Relaxed structures: F-43m AlAs(111)A on I222 Ag2BaSnSe4(010)

8 cells of AlAs(111)A on 2 of Ag2BaSnSe4(010), with [10-1] along [001]; the film is strained by +4.2% and +2.9% in the plane and −1.5% along its normal. The learned potential PET-MAD placed the film on the substrate, for up to three pairs of terminations. DFT then relaxed up to 6 Å on each side of the interface, with the rest of the substrate held and the rest of the film rigid, and the same atoms of each slab alone.

The interface (24 Ag, 56 Al, 56 As, 12 Ba, 48 Se and 12 Sn atoms), relaxed in r2SCAN+rVV10:
208
Lattice="0 8.3494 0 -14.2779 0 0 0 0 57.6" pbc="T T F"
Se -8.528 1.61 6.64
Se -1.389 1.61 6.64
Se -12.883 6.733 6.646
Se -5.744 6.733 6.646
Sn -14.273 0.002 8.006
Sn -7.134 0.002 8.006
Ag -10.54 1.453 8.181
Ag -3.401 1.453 8.181
Ag -10.865 6.893 8.179
Ag -3.726 6.893 8.179
Ba -7.138 4.172 8.292
Ba 0.001 4.172 8.292
Se -12.731 1.433 9.503
Se -5.592 1.433 9.503
Se -8.678 6.924 9.508
Se -1.539 6.924 9.508
Se -9.234 2.707 10.463
Se -2.095 2.707 10.463
Se -12.181 5.639 10.462
Se -5.042 5.639 10.462
Ba -10.708 0 11.918
Ba -3.57 0 11.918
Ag -7.139 2.683 11.918
Ag 0 2.683 11.918
Sn -10.708 4.175 11.918
Sn -3.57 4.175 11.918
Ag -7.139 5.667 11.918
Ag 0 5.667 11.918
Se -12.173 2.722 13.397
Se -5.034 2.722 13.397
Se -9.244 5.627 13.397
Se -2.105 5.627 13.397
Se -8.604 1.453 14.179
Se -1.465 1.453 14.179
Se -12.813 6.897 14.179
Se -5.674 6.897 14.179
Sn -7.139 0 15.657
Sn 0 0 15.657
Ag -10.708 1.492 15.657
Ag -3.57 1.492 15.657
Ba -7.139 4.175 15.657
Ba 0 4.175 15.657
Ag -10.708 6.858 15.657
Ag -3.57 6.858 15.657
Se -12.813 1.453 17.136
Se -5.674 1.453 17.136
Se -8.604 6.897 17.136
Se -1.465 6.897 17.136
Se -9.244 2.722 17.918
Se -2.105 2.722 17.918
Se -12.173 5.627 17.918
Se -5.034 5.627 17.918
Ba -10.708 0 19.397
Ba -3.57 0 19.397
Ag -7.139 2.683 19.397
Ag 0 2.683 19.397
Sn -10.708 4.175 19.397
Sn -3.57 4.175 19.397
Ag -7.139 5.667 19.397
Ag 0 5.667 19.397
Se -12.173 2.722 20.875
Se -5.034 2.722 20.875
Se -9.244 5.627 20.875
Se -2.105 5.627 20.875
Se -8.604 1.453 21.657
Se -1.465 1.453 21.657
Se -12.813 6.897 21.657
Se -5.674 6.897 21.657
Sn -7.135 0.007 23.107
Ag -3.562 1.502 23.108
Ag -3.572 6.853 23.144
Sn -0.026 8.317 23.141
Ag -10.691 1.473 23.173
Ba -14.273 4.177 23.168
Ba -7.152 4.161 23.16
Ag -10.771 6.619 23.182
Se -8.575 6.843 24.53
Se -12.845 1.444 24.589
Se -5.668 1.482 24.584
Se -1.483 6.873 24.63
Se -12.082 5.473 25.312
Se -9.226 2.612 25.412
Se -2.279 2.761 25.535
Se -5.072 5.681 25.517
Ba -3.626 0.006 26.721
Ba -10.697 8.209 26.705
Ag -0.104 2.517 26.779
Ag -7.021 6.794 26.807
Ag -7.37 1.623 26.887
Sn -10.764 4.002 26.931
Sn -3.669 4.255 27.092
Ag -13.474 4.991 27.965
Se -9.108 5.54 28.165
Se -1.921 5.784 28.227
As -12.409 2.544 28.317
Se -5.237 2.654 28.371
Se -13.328 7.568 28.375
As -7.333 8.331 28.812
Al -8.781 1.08 30.621
Al -12.526 3.381 30.596
Al -9.087 5.439 30.577
Al -1.863 5.555 30.631
Al -12.704 7.544 30.602
Al -5.777 7.758 30.641
Al -5.447 3.371 30.692
Al -1.873 1.337 31.178
As -10.127 3.28 31.325
As -6.66 5.492 31.342
As -3.202 7.616 31.322
As -3.063 3.48 31.429
As -13.777 5.445 31.446
As -10.27 7.532 31.372
As -13.751 1.329 31.491
As -6.604 1.447 31.723
Al -10.203 3.403 33.819
Al -6.649 5.498 33.84
Al -13.782 1.341 33.945
Al -3.075 3.437 33.925
Al -13.784 5.498 33.897
Al -10.235 7.598 33.851
Al -3.099 7.601 33.867
Al -6.654 1.355 34.085
As -11.402 1.337 34.665
As -4.263 1.337 34.665
As -7.832 3.424 34.665
As -0.693 3.424 34.665
As -11.402 5.511 34.665
As -4.263 5.511 34.665
As -7.832 7.598 34.665
As -0.693 7.598 34.665
Al -11.409 1.336 37.123
Al -4.269 1.336 37.123
Al -7.839 3.423 37.123
Al -0.7 3.423 37.123
Al -11.409 5.511 37.123
Al -4.269 5.511 37.123
Al -7.839 7.598 37.123
Al -0.7 7.598 37.123
As -9.022 1.337 37.887
As -1.883 1.337 37.887
As -12.592 3.424 37.887
As -5.453 3.424 37.887
As -9.022 5.511 37.887
As -1.883 5.511 37.887
As -12.592 7.598 37.887
As -5.453 7.598 37.887
Al -9.029 1.336 40.345
Al -1.89 1.336 40.345
Al -12.598 3.423 40.345
Al -5.459 3.423 40.345
Al -9.029 5.511 40.345
Al -1.89 5.511 40.345
Al -12.598 7.598 40.345
Al -5.459 7.598 40.345
As -13.782 1.337 41.109
As -6.643 1.337 41.109
As -10.212 3.424 41.109
As -3.073 3.424 41.109
As -13.782 5.511 41.109
As -6.643 5.511 41.109
As -10.212 7.598 41.109
As -3.073 7.598 41.109
Al -13.788 1.336 43.567
Al -6.649 1.336 43.567
Al -10.219 3.423 43.567
Al -3.08 3.423 43.567
Al -13.788 5.511 43.567
Al -6.649 5.511 43.567
Al -10.219 7.598 43.567
Al -3.08 7.598 43.567
As -11.402 1.337 44.332
As -4.263 1.337 44.332
As -7.832 3.424 44.332
As -0.693 3.424 44.332
As -11.402 5.511 44.332
As -4.263 5.511 44.332
As -7.832 7.598 44.332
As -0.693 7.598 44.332
Al -11.38 1.344 46.798
Al -4.258 1.343 46.789
Al -7.838 3.414 46.798
Al -0.701 3.447 46.798
Al -11.397 5.518 46.789
Al -4.242 5.519 46.798
Al -7.839 7.621 46.798
Al -0.7 7.589 46.798
As -9.01 1.343 47.523
As -1.871 5.517 47.523
As -1.848 1.343 47.562
As -12.591 3.411 47.561
As -5.451 3.45 47.562
As -8.987 5.518 47.562
As -12.59 7.625 47.562
As -5.453 7.586 47.561
Al -9.002 1.349 49.983
Al -2.417 1.347 49.961
Al -5.157 2.945 49.953
Al -12.298 3.924 49.951
Al -9.556 5.522 49.961
Al -1.863 5.523 49.983
Al -12.296 7.12 49.953
Al -5.159 8.099 49.951
As -6.659 1.346 50.976
As -10.166 3.399 50.973
As -3.026 3.468 50.971
As -13.798 5.521 50.976
As -10.165 7.643 50.971
As -3.027 7.574 50.973

The strained slab of F-43m AlAs(111)A alone (56 Al and 56 As atoms), relaxed in r2SCAN+rVV10:
112
Lattice="0 8.3494 0 -14.2779 0 0 0 0 35.84" pbc="T T F"
As -0.703 3.405 6.91
As -7.842 7.58 6.91
Al -8.885 1.033 8.423
Al -1.746 1.601 8.422
Al -12.907 3.405 8.429
Al -1.746 5.21 8.421
Al -8.886 5.775 8.421
Al -5.768 7.581 8.429
As -10.223 3.405 8.887
As -3.086 7.58 8.888
Al -5.486 3.406 9.366
Al -12.626 7.58 9.367
As -13.785 1.305 9.458
As -6.646 1.331 9.456
As -3.113 3.406 9.457
As -13.786 5.504 9.457
As -6.647 5.481 9.457
As -10.253 7.579 9.457
Al -10.218 3.407 11.554
Al -3.079 7.582 11.554
Al -13.782 1.306 11.891
Al -6.643 1.333 11.89
Al -3.097 3.407 11.891
Al -13.782 5.508 11.89
Al -6.643 5.481 11.89
Al -10.236 7.582 11.892
As -11.402 1.32 12.572
As -4.263 1.32 12.572
As -7.832 3.407 12.572
As -0.693 3.407 12.572
As -11.402 5.495 12.572
As -4.263 5.495 12.572
As -7.832 7.582 12.572
As -0.693 7.582 12.572
Al -11.409 1.319 15.03
Al -4.269 1.319 15.03
Al -7.839 3.407 15.03
Al -0.7 3.407 15.03
Al -11.409 5.494 15.03
Al -4.269 5.494 15.03
Al -7.839 7.582 15.03
Al -0.7 7.582 15.03
As -9.022 1.32 15.795
As -1.883 1.32 15.795
As -12.592 3.407 15.795
As -5.453 3.407 15.795
As -9.022 5.495 15.795
As -1.883 5.495 15.795
As -12.592 7.582 15.795
As -5.453 7.582 15.795
Al -9.029 1.319 18.252
Al -1.89 1.319 18.252
Al -12.598 3.407 18.252
Al -5.459 3.407 18.252
Al -9.029 5.494 18.252
Al -1.89 5.494 18.252
Al -12.598 7.582 18.252
Al -5.459 7.582 18.252
As -13.782 1.32 19.017
As -6.643 1.32 19.017
As -10.212 3.407 19.017
As -3.073 3.407 19.017
As -13.782 5.495 19.017
As -6.643 5.495 19.017
As -10.212 7.582 19.017
As -3.073 7.582 19.017
Al -13.788 1.319 21.474
Al -6.649 1.319 21.474
Al -10.219 3.407 21.474
Al -3.08 3.407 21.474
Al -13.788 5.494 21.474
Al -6.649 5.494 21.474
Al -10.219 7.582 21.474
Al -3.08 7.582 21.474
As -11.402 1.32 22.239
As -4.263 1.32 22.239
As -7.832 3.407 22.239
As -0.693 3.407 22.239
As -11.402 5.495 22.239
As -4.263 5.495 22.239
As -7.832 7.582 22.239
As -0.693 7.582 22.239
Al -11.38 1.327 24.705
Al -4.258 1.326 24.696
Al -7.838 3.397 24.705
Al -0.701 3.43 24.705
Al -11.397 5.501 24.696
Al -4.242 5.502 24.705
Al -7.839 7.605 24.705
Al -0.7 7.572 24.705
As -9.01 1.326 25.43
As -1.871 5.501 25.43
As -1.848 1.327 25.47
As -12.591 3.395 25.468
As -5.451 3.434 25.469
As -8.987 5.501 25.47
As -12.59 7.609 25.469
As -5.453 7.569 25.468
Al -9.002 1.332 27.89
Al -2.417 1.331 27.868
Al -5.157 2.928 27.861
Al -12.298 3.908 27.858
Al -9.556 5.505 27.868
Al -1.863 5.507 27.89
Al -12.296 7.103 27.861
Al -5.159 8.082 27.858
As -6.659 1.33 28.883
As -10.166 3.382 28.88
As -3.026 3.451 28.878
As -13.798 5.504 28.883
As -10.165 7.626 28.878
As -3.027 7.557 28.88

The interface (24 Ag, 56 Al, 56 As, 12 Ba, 48 Se and 12 Sn atoms), relaxed in r2SCAN+rVV10:
208
Lattice="0 8.3494 0 -14.2779 0 0 0 0 60.48" pbc="T T F"
Se -8.528 1.61 7.834
Se -1.389 1.61 7.834
Se -12.883 6.733 7.84
Se -5.744 6.733 7.84
Sn -14.273 0.002 9.2
Sn -7.134 0.002 9.2
Ag -10.54 1.453 9.375
Ag -3.401 1.453 9.375
Ag -10.865 6.893 9.373
Ag -3.726 6.893 9.373
Ba -7.138 4.172 9.485
Ba 0.001 4.172 9.485
Se -12.731 1.433 10.696
Se -5.592 1.433 10.696
Se -8.678 6.924 10.702
Se -1.539 6.924 10.702
Se -9.234 2.707 11.656
Se -2.095 2.707 11.656
Se -12.181 5.639 11.656
Se -5.042 5.639 11.656
Ba -10.708 0 13.112
Ba -3.57 0 13.112
Ag -7.139 2.683 13.112
Ag 0 2.683 13.112
Sn -10.708 4.175 13.112
Sn -3.57 4.175 13.112
Ag -7.139 5.667 13.112
Ag 0 5.667 13.112
Se -12.173 2.722 14.59
Se -5.034 2.722 14.59
Se -9.244 5.627 14.59
Se -2.105 5.627 14.59
Se -8.604 1.453 15.372
Se -1.465 1.453 15.372
Se -12.813 6.897 15.372
Se -5.674 6.897 15.372
Sn -7.139 0 16.851
Sn 0 0 16.851
Ag -10.708 1.492 16.851
Ag -3.57 1.492 16.851
Ba -7.139 4.175 16.851
Ba 0 4.175 16.851
Ag -10.708 6.858 16.851
Ag -3.57 6.858 16.851
Se -12.813 1.453 18.33
Se -5.674 1.453 18.33
Se -8.604 6.897 18.33
Se -1.465 6.897 18.33
Se -9.244 2.722 19.112
Se -2.105 2.722 19.112
Se -12.173 5.627 19.112
Se -5.034 5.627 19.112
Ba -10.708 0 20.59
Ba -3.57 0 20.59
Ag -7.139 2.683 20.59
Ag 0 2.683 20.59
Sn -10.708 4.175 20.59
Sn -3.57 4.175 20.59
Ag -7.139 5.667 20.59
Ag 0 5.667 20.59
Se -12.173 2.722 22.069
Se -5.034 2.722 22.069
Se -9.244 5.627 22.069
Se -2.105 5.627 22.069
Se -8.604 1.453 22.851
Se -1.465 1.453 22.851
Se -12.813 6.897 22.851
Se -5.674 6.897 22.851
Ag -10.702 1.482 24.322
Ba -7.142 4.172 24.339
Ag -10.71 6.859 24.321
Ag -3.583 6.87 24.334
Sn -7.143 8.347 24.331
Sn -0.025 8.325 24.329
Ag -3.53 1.482 24.364
Ba -0.018 4.173 24.356
Se -12.814 1.442 25.773
Se -5.643 1.433 25.809
Se -8.619 6.903 25.806
Se -1.508 6.911 25.832
Se -9.222 2.667 26.679
Se -12.159 5.625 26.672
Se -5.038 5.646 26.723
Se -2.089 2.598 26.79
Ag -7.1 2.676 28.027
Ba -10.78 0.032 28.052
Ag -14.185 2.582 28.078
Ag -14.22 5.492 28.1
Ag -7.158 5.576 28.08
Sn -10.783 4.064 28.192
Sn -3.572 4.142 28.193
Ba -3.687 8.327 28.238
Se -9.265 5.749 29.438
Se -2.036 5.766 29.457
Se -5.132 2.651 29.597
Se -12.238 2.605 29.662
Al -5.59 3.412 32.029
Al -8.935 5.387 31.962
Al -1.809 5.664 32.009
As -6.518 5.666 32.219
As -6.57 1.161 32.3
Al -1.806 1.256 32.304
As -13.683 1.518 32.306
Al -8.95 1.547 32.324
As -13.661 5.39 32.261
Al -12.757 7.623 32.308
As -10.212 7.661 32.348
As -3.249 7.667 32.264
As -10.39 3.47 32.371
As -3.046 3.457 32.422
Al -13.741 5.565 34.743
Al -6.602 5.554 34.692
Al -13.734 1.405 34.805
Al -6.619 1.376 34.776
Al -10.155 3.486 34.806
Al -3.058 7.672 34.758
Al -3.041 3.488 34.89
Al -10.177 7.653 34.867
As -11.353 1.4 35.592
As -4.234 1.391 35.585
As -7.77 3.481 35.587
As -0.639 3.488 35.582
As -11.366 5.564 35.58
As -4.232 5.587 35.567
As -7.779 7.63 35.568
As -0.658 7.654 35.571
Al -11.354 1.393 38.037
Al -4.215 1.393 38.037
Al -7.785 3.481 38.037
Al -0.646 3.481 38.037
Al -11.354 5.568 38.037
Al -4.215 5.568 38.037
Al -7.785 7.655 38.037
Al -0.646 7.655 38.037
As -8.968 1.394 38.802
As -1.829 1.394 38.802
As -12.538 3.481 38.802
As -5.399 3.481 38.802
As -8.968 5.568 38.802
As -1.829 5.568 38.802
As -12.538 7.656 38.802
As -5.399 7.656 38.802
Al -8.975 1.393 41.26
Al -1.836 1.393 41.26
Al -12.544 3.481 41.26
Al -5.405 3.481 41.26
Al -8.975 5.568 41.26
Al -1.836 5.568 41.26
Al -12.544 7.655 41.26
Al -5.405 7.655 41.26
As -13.728 1.394 42.024
As -6.589 1.394 42.024
As -10.158 3.481 42.024
As -3.019 3.481 42.024
As -13.728 5.568 42.024
As -6.589 5.568 42.024
As -10.158 7.656 42.024
As -3.019 7.656 42.024
Al -13.734 1.393 44.482
Al -6.595 1.393 44.482
Al -10.165 3.481 44.482
Al -3.026 3.481 44.482
Al -13.734 5.568 44.482
Al -6.595 5.568 44.482
Al -10.165 7.655 44.482
Al -3.026 7.655 44.482
As -11.348 1.394 45.246
As -4.209 1.394 45.246
As -7.779 3.481 45.246
As -0.639 3.481 45.246
As -11.348 5.568 45.246
As -4.209 5.568 45.246
As -7.779 7.656 45.246
As -0.639 7.656 45.246
Al -11.354 1.393 47.704
Al -4.215 1.393 47.704
Al -7.785 3.481 47.704
Al -0.646 3.481 47.704
Al -11.354 5.568 47.704
Al -4.215 5.568 47.704
Al -7.785 7.655 47.704
Al -0.646 7.655 47.704
As -8.968 1.399 48.391
As -1.829 1.388 48.393
As -12.527 3.481 48.392
As -8.968 5.563 48.393
As -1.829 5.574 48.391
As -5.388 7.655 48.392
As -5.399 3.483 48.639
As -12.538 7.658 48.639
Al -1.903 1.242 50.826
Al -9.046 1.551 50.821
Al -12.346 3.482 50.821
Al -9.042 5.417 50.826
Al -1.907 5.726 50.821
Al -5.207 7.657 50.821
Al -5.393 3.492 51.209
Al -12.532 7.667 51.209
As -6.636 1.28 51.665
As -13.778 1.523 51.674
As -2.871 3.482 51.654
As -13.775 5.455 51.665
As -6.639 5.697 51.674
As -10.01 7.657 51.654
As -10.137 3.482 51.874
As -2.998 7.656 51.874
Al -0.621 3.492 52.587
Al -7.76 7.666 52.587

The strained slab of F-43m AlAs(111)A alone (56 Al and 56 As atoms), relaxed in r2SCAN+rVV10:
112
Lattice="0 8.3494 0 -14.2779 0 0 0 0 33.6" pbc="T T F"
Al -1.779 1.215 6.642
As -13.658 1.538 6.65
Al -8.919 1.531 6.644
Al -5.615 3.46 6.647
Al -8.92 5.388 6.644
Al -1.779 5.705 6.642
Al -12.754 7.635 6.644
As -6.52 1.208 6.653
As -10.395 3.459 6.659
As -3.051 3.46 6.713
As -13.657 5.382 6.65
As -6.52 5.712 6.652
As -10.19 7.635 6.714
As -3.253 7.634 6.657
Al -13.746 1.377 9.129
Al -6.607 1.372 9.132
Al -10.182 3.461 9.135
Al -13.746 5.547 9.13
Al -6.606 5.551 9.132
Al -3.041 7.636 9.133
Al -3.039 3.461 9.226
Al -10.178 7.636 9.226
As -11.364 1.38 9.95
As -4.223 1.368 9.949
As -0.643 3.462 9.948
As -11.364 5.544 9.95
As -4.223 5.555 9.949
As -7.782 7.636 9.948
As -7.791 3.462 9.959
As -0.651 7.637 9.959
Al -11.349 1.377 12.41
Al -4.21 1.377 12.41
Al -7.779 3.464 12.41
Al -0.64 3.464 12.41
Al -11.349 5.551 12.41
Al -4.21 5.551 12.41
Al -7.779 7.639 12.41
Al -0.64 7.639 12.41
As -8.962 1.377 13.174
As -1.823 1.377 13.174
As -12.532 3.464 13.174
As -5.393 3.464 13.174
As -8.962 5.552 13.174
As -1.823 5.552 13.174
As -12.532 7.639 13.174
As -5.393 7.639 13.174
Al -8.969 1.377 15.632
Al -1.83 1.377 15.632
Al -12.538 3.464 15.632
Al -5.399 3.464 15.632
Al -8.969 5.551 15.632
Al -1.83 5.551 15.632
Al -12.538 7.639 15.632
Al -5.399 7.639 15.632
As -13.722 1.377 16.397
As -6.583 1.377 16.397
As -10.152 3.464 16.397
As -3.013 3.464 16.397
As -13.722 5.552 16.397
As -6.583 5.552 16.397
As -10.152 7.639 16.397
As -3.013 7.639 16.397
Al -13.728 1.377 18.854
Al -6.589 1.377 18.854
Al -10.159 3.464 18.854
Al -3.02 3.464 18.854
Al -13.728 5.551 18.854
Al -6.589 5.551 18.854
Al -10.159 7.639 18.854
Al -3.02 7.639 18.854
As -11.342 1.377 19.619
As -4.203 1.377 19.619
As -7.773 3.464 19.619
As -0.634 3.464 19.619
As -11.342 5.552 19.619
As -4.203 5.552 19.619
As -7.773 7.639 19.619
As -0.634 7.639 19.619
Al -11.349 1.377 22.076
Al -4.21 1.377 22.076
Al -7.779 3.464 22.076
Al -0.64 3.464 22.076
Al -11.349 5.551 22.076
Al -4.21 5.551 22.076
Al -7.779 7.639 22.076
Al -0.64 7.639 22.076
As -8.962 1.383 22.763
As -1.823 1.372 22.765
As -12.521 3.464 22.764
As -8.962 5.546 22.765
As -1.823 5.557 22.763
As -5.382 7.639 22.764
As -5.393 3.466 23.011
As -12.532 7.641 23.011
Al -1.897 1.226 25.199
Al -9.04 1.534 25.194
Al -12.34 3.466 25.193
Al -9.036 5.401 25.199
Al -1.901 5.709 25.194
Al -5.202 7.64 25.193
Al -5.387 3.476 25.581
Al -12.526 7.65 25.581
As -6.63 1.263 26.038
As -13.772 1.506 26.046
As -2.865 3.465 26.027
As -13.769 5.438 26.038
As -6.633 5.681 26.046
As -10.004 7.64 26.027
As -10.131 3.465 26.247
As -2.992 7.64 26.247
Al -0.615 3.475 26.959
Al -7.754 7.65 26.959
